Relaxed structures: C2/m CuAl(11-2) on Fm-3m TiN(100)

2 cells of CuAl(11-2) on 12 of TiN(100), with [132] along [010]; the film is strained by +0.7% and −0.8% in the plane and +0.0% along its normal. The learned potential PET-MAD placed the film on the substrate, for up to three pairs of terminations. DFT then relaxed up to 6 Å on each side of the interface, with the rest of the substrate held and the rest of the film rigid, and the same atoms of each slab alone.

The interface (50 Al, 50 Cu, 72 N and 72 Ti atoms), relaxed in r2SCAN+rVV10:
244
Lattice="-5.9858 5.9858 0 -8.9787 -8.9787 0 0 0 38.4" pbc="T T F"
N -8.977 -5.986 7.194
N -11.97 -2.993 7.194
N -8.977 -2.993 7.194
N -5.984 -2.993 7.194
N -11.97 0 7.194
N -8.977 0 7.194
N -5.984 0 7.194
N -2.992 0 7.194
N -8.977 2.992 7.194
N -5.984 2.992 7.194
N -2.991 2.993 7.194
N -5.984 5.985 7.194
Ti -10.475 -4.492 7.376
Ti -7.482 -4.492 7.376
Ti -13.468 -1.499 7.376
Ti -10.475 -1.499 7.376
Ti -7.482 -1.499 7.376
Ti -4.489 -1.499 7.376
Ti -10.475 1.494 7.376
Ti -7.482 1.494 7.376
Ti -4.489 1.494 7.376
Ti -1.496 1.494 7.376
Ti -7.482 4.487 7.376
Ti -4.489 4.487 7.376
Ti -8.981 -5.988 9.377
Ti -5.988 -5.988 9.377
N -10.475 -4.491 9.357
N -7.482 -4.491 9.357
Ti -11.974 -2.995 9.377
Ti -8.981 -2.995 9.377
Ti -5.988 -2.995 9.377
Ti -2.995 -2.995 9.377
N -13.468 -1.498 9.357
N -10.475 -1.498 9.357
N -7.482 -1.498 9.357
N -4.49 -1.498 9.357
Ti -8.981 -0.002 9.377
Ti -5.988 -0.002 9.377
Ti -2.995 -0.002 9.377
Ti -0.002 -0.002 9.377
N -10.475 1.495 9.357
N -7.482 1.495 9.357
N -4.49 1.495 9.357
N -1.497 1.495 9.357
Ti -5.988 2.991 9.377
Ti -2.995 2.991 9.377
N -7.483 4.488 9.357
N -4.49 4.488 9.357
Ti -7.485 -7.482 11.457
N -8.979 -5.987 11.486
N -5.986 -5.987 11.486
Ti -10.478 -4.49 11.457
Ti -7.485 -4.49 11.457
Ti -4.492 -4.49 11.457
N -11.972 -2.994 11.486
N -8.979 -2.994 11.486
N -5.986 -2.994 11.486
N -2.993 -2.994 11.486
Ti -10.478 -1.497 11.457
Ti -7.485 -1.497 11.457
Ti -4.492 -1.497 11.457
Ti -1.499 -1.497 11.457
N -8.979 -0.001 11.486
N -5.986 -0.001 11.486
N -2.993 -0.001 11.486
N 0 -0.001 11.486
Ti -7.485 1.496 11.457
Ti -4.492 1.496 11.457
Ti -1.499 1.496 11.457
N -5.986 2.992 11.486
N -2.993 2.992 11.486
Ti -4.492 4.489 11.457
N -7.485 -7.479 13.559
Ti -8.978 -5.992 13.609
N -10.479 -4.487 13.569
N -7.483 -4.487 13.56
Ti -11.982 -2.983 13.601
Ti -8.989 -2.99 13.595
Ti -5.989 -2.992 13.603
Ti -2.999 -2.99 13.621
N -10.477 -1.493 13.568
N -7.482 -1.497 13.555
N -4.486 -1.499 13.562
Ti -11.964 0.002 13.605
Ti -8.972 -0.003 13.602
Ti -5.975 -0.004 13.604
Ti -2.99 0.002 13.613
Ti -0.011 0.001 13.612
N -10.473 1.496 13.582
N -7.479 1.497 13.577
N -4.488 1.495 13.58
N -1.501 1.499 13.569
Ti -5.984 2.991 13.608
Ti -2.992 2.991 13.61
N -7.483 4.487 13.582
N -4.494 4.488 13.562
Ti -10.485 -7.469 15.682
Ti -7.499 -7.471 15.675
N -11.975 -5.97 15.743
N -8.985 -5.974 15.725
N -5.993 -5.98 15.704
Ti -10.49 -4.481 15.688
Ti -7.474 -4.485 15.683
N -11.982 -2.979 15.71
N -8.982 -2.991 15.689
N -5.983 -3.005 15.734
Ti -10.474 -1.476 15.678
Ti -7.484 -1.51 15.665
Ti -4.487 -1.517 15.672
N -8.968 -0.002 15.729
N -5.973 -0.006 15.693
N -2.989 0 15.714
N -0.009 0.006 15.72
Ti -10.465 1.493 15.73
Ti -7.47 1.491 15.704
Ti -4.478 1.518 15.716
N -8.971 2.987 15.722
N -5.984 2.992 15.741
Ti -7.476 4.473 15.732
Ti -4.5 4.488 15.678
Ti -8.958 -5.999 17.745
N -13.47 -4.458 17.748
Ti -8.977 -2.991 17.727
Ti -3.054 -2.974 17.737
Ti -12.073 -2.948 17.723
Ti -5.934 -0.113 17.707
Ti -2.973 0.03 17.746
Ti -8.993 -8.947 17.775
N -7.501 -7.464 17.801
N -10.473 -7.45 17.823
Ti -6.002 -5.972 17.753
Ti -11.927 -5.919 17.809
N -10.486 -4.45 17.802
N -7.512 -4.499 17.769
Ti -6.054 -2.97 17.842
N -10.488 -1.464 17.773
N -7.473 -1.513 17.76
N -4.48 -1.512 17.793
Ti -8.88 -0.064 17.802
N -7.457 1.478 17.776
Ti -5.945 3.008 17.819
N -1.536 -1.517 17.909
N -10.44 1.485 17.91
N -4.447 1.484 17.879
Cu -10.642 -3.849 19.712
Cu -6.941 1.143 19.662
Cu -10.52 -1.249 19.867
Al -10.265 1.327 19.914
Al -4.397 1.45 19.932
Al -1.965 -1.491 19.969
Cu -1.774 0.966 20.293
Cu -5.925 3.209 20.445
Al -8.605 -2.742 20.467
Al -6.587 -5.902 20.551
Cu -6.274 -3.398 20.634
Cu -12.596 -5.067 20.71
Al -5.965 -0.926 20.736
Al -5.601 5.518 20.678
Cu -8.471 -0.195 20.913
Al -10.262 -5.691 21.079
Cu -4.007 -2.625 21.246
Al -12.119 -2.538 21.272
Cu -8.452 -7.211 21.424
Al -7.79 2.251 21.541
Cu -3.587 -0.223 21.679
Cu -8.13 -4.694 21.975
Al -10.001 -1.06 22.52
Cu -3.141 2.12 22.455
Cu -7.587 -2.275 22.58
Al -5.336 3.454 22.746
Al -1.357 0.431 22.802
Al -5.856 -4.078 22.921
Cu -13.851 -3.038 23.111
Cu -9.422 1.404 23.067
Al -11.792 -4.571 23.176
Cu -5.276 -1.499 23.225
Al -7.328 -0.009 23.177
Cu -9.726 -6 23.449
Al -2.841 -1.946 23.442
Al -7.267 -6.504 23.489
Al -4.718 0.93 23.843
Al -9.239 -3.467 23.882
Cu -11.537 -2.304 23.899
Cu -7.086 2.238 23.978
Cu -11.102 0.147 24.495
Cu -6.655 4.677 24.503
Cu -9.134 -7.895 25.042
Cu -4.645 -3.405 25.042
Al -6.965 -2.192 25.076
Al -2.476 2.298 25.076
Al -13.398 -3.672 25.46
Al -8.909 0.817 25.46
Cu -10.913 -4.169 25.581
Cu -6.424 0.32 25.581
Al -8.869 -5.64 25.744
Al -4.38 -1.151 25.744
Cu -12.81 -1.126 25.901
Cu -8.32 3.363 25.901
Al -10.327 -1.625 26.026
Al -5.837 2.864 26.026
Al -6.28 -4.603 26.405
Cu -8.595 -3.387 26.44
Al -1.79 -0.114 26.405
Cu -4.105 1.102 26.44
Cu -8.11 -0.973 26.965
Cu -3.62 3.516 26.965
Cu -12.135 -3.016 27.517
Cu -7.645 1.474 27.517
Al -8.48 -7.8 27.595
Al -3.991 -3.311 27.595
Cu -7.945 -5.3 28.05
Al -10.43 -4.785 28.006
Cu -3.456 -0.811 28.05
Al -5.941 -0.296 28.006
Al -11.885 -0.775 28.262
Al -7.395 3.714 28.262
Cu -9.843 -2.255 28.415
Cu -5.354 2.235 28.415
Al -7.382 -2.724 28.564
Al -2.892 1.765 28.564
Al -9.279 0.214 28.829
Al -4.79 4.703 28.829
Cu -5.636 -4.494 28.91
Cu -1.147 -0.004 28.91
Cu -9.562 -6.585 29.545
Cu -5.072 -2.096 29.545
Cu -9.144 -4.156 30.036
Cu -4.655 0.333 30.036
Al -11.6 -2.75 30.183
Al -7.111 1.74 30.183
Al -7.364 -5.882 30.513
Al -2.875 -1.392 30.513
Cu -10.932 -0.38 30.59
Cu -6.443 4.109 30.59
Al -8.732 -8.395 30.934
Al -4.243 -3.906 30.934
Cu -6.868 -3.407 30.862
Cu -2.379 1.082 30.862
Al -11.106 -5.366 30.96
Al -9.046 -1.993 30.971
Al -6.617 -0.876 30.96
Al -4.556 2.497 30.971
Cu -13.158 -4.163 31.295
Cu -8.668 0.326 31.295

The strained slab of C2/m CuAl(11-2) alone (50 Al and 50 Cu atoms), relaxed in r2SCAN+rVV10:
100
Lattice="-5.9858 5.9858 0 -8.9787 -8.9787 0 0 0 25.6" pbc="T T F"
Cu -10.899 -3.531 7.024
Cu -6.411 0.959 7.022
Cu -10.476 -1.175 7.402
Cu -5.987 3.314 7.402
Al -8.647 -2.825 7.485
Al -4.159 1.663 7.486
Al -6.626 -5.899 7.636
Al -2.137 -1.41 7.635
Al -10.143 1.158 7.73
Al -5.654 5.647 7.73
Cu -6.273 -3.484 7.837
Cu -1.784 1.005 7.837
Al -10.313 -5.553 8.123
Cu -12.707 -4.845 8.069
Al -5.824 -1.062 8.123
Cu -8.218 -0.356 8.069
Al -12.223 -2.363 8.633
Al -7.733 2.126 8.633
Cu -8.521 -7.143 8.683
Cu -4.032 -2.653 8.683
Cu -8.126 -4.683 9.153
Cu -3.636 -0.194 9.153
Cu -7.583 -2.294 9.761
Al -9.892 -1.029 9.819
Cu -3.094 2.195 9.761
Al -5.402 3.461 9.819
Al -5.842 -4.069 10.167
Al -1.352 0.42 10.168
Cu -13.861 -3.048 10.346
Cu -9.372 1.441 10.346
Al -11.777 -4.507 10.419
Al -7.288 -0.018 10.42
Cu -9.747 -5.974 10.63
Cu -5.257 -1.484 10.63
Al -7.273 -6.468 10.733
Al -2.784 -1.979 10.733
Al -9.205 -3.473 11.127
Al -4.716 1.016 11.127
Cu -11.524 -2.255 11.179
Cu -7.035 2.235 11.179
Cu -11.085 0.168 11.761
Cu -6.596 4.657 11.761
Cu -9.106 -7.882 12.294
Cu -4.617 -3.392 12.294
Al -6.938 -2.179 12.329
Al -2.448 2.311 12.329
Al -13.37 -3.659 12.713
Al -8.881 0.83 12.713
Cu -10.886 -4.156 12.833
Cu -6.396 0.333 12.833
Al -8.841 -5.627 12.997
Al -4.352 -1.138 12.997
Cu -12.782 -1.113 13.154
Cu -8.293 3.376 13.154
Al -10.299 -1.612 13.279
Al -5.81 2.877 13.279
Al -6.252 -4.59 13.658
Cu -8.567 -3.374 13.693
Al -1.762 -0.101 13.658
Cu -4.077 1.115 13.693
Cu -8.082 -0.96 14.218
Cu -3.593 3.529 14.218
Al -8.452 -7.787 14.848
Al -3.963 -3.298 14.848
Cu -12.107 -3.003 14.769
Cu -7.618 1.487 14.769
Cu -7.917 -5.287 15.303
Al -10.403 -4.772 15.258
Cu -3.428 -0.798 15.303
Al -5.913 -0.283 15.258
Al -11.857 -0.762 15.514
Al -7.368 3.727 15.514
Cu -9.816 -2.242 15.668
Cu -5.326 2.248 15.668
Al -7.354 -2.711 15.816
Al -2.864 1.778 15.816
Al -9.252 0.227 16.082
Al -4.762 4.716 16.082
Cu -5.608 -4.481 16.163
Cu -1.119 0.009 16.163
Cu -9.534 -6.572 16.798
Cu -5.044 -2.083 16.798
Cu -9.116 -4.143 17.289
Cu -4.627 0.346 17.289
Al -11.573 -2.737 17.435
Al -7.083 1.753 17.435
Al -7.337 -5.869 17.766
Al -2.847 -1.379 17.766
Cu -10.904 -0.367 17.843
Cu -6.415 4.122 17.843
Cu -6.84 -3.394 18.114
Cu -2.351 1.095 18.114
Al -8.705 -8.382 18.187
Al -11.078 -5.353 18.213
Al -4.215 -3.893 18.187
Al -9.018 -1.98 18.223
Al -6.589 -0.863 18.213
Al -4.529 2.51 18.223
Cu -13.13 -4.15 18.548
Cu -8.64 0.339 18.548
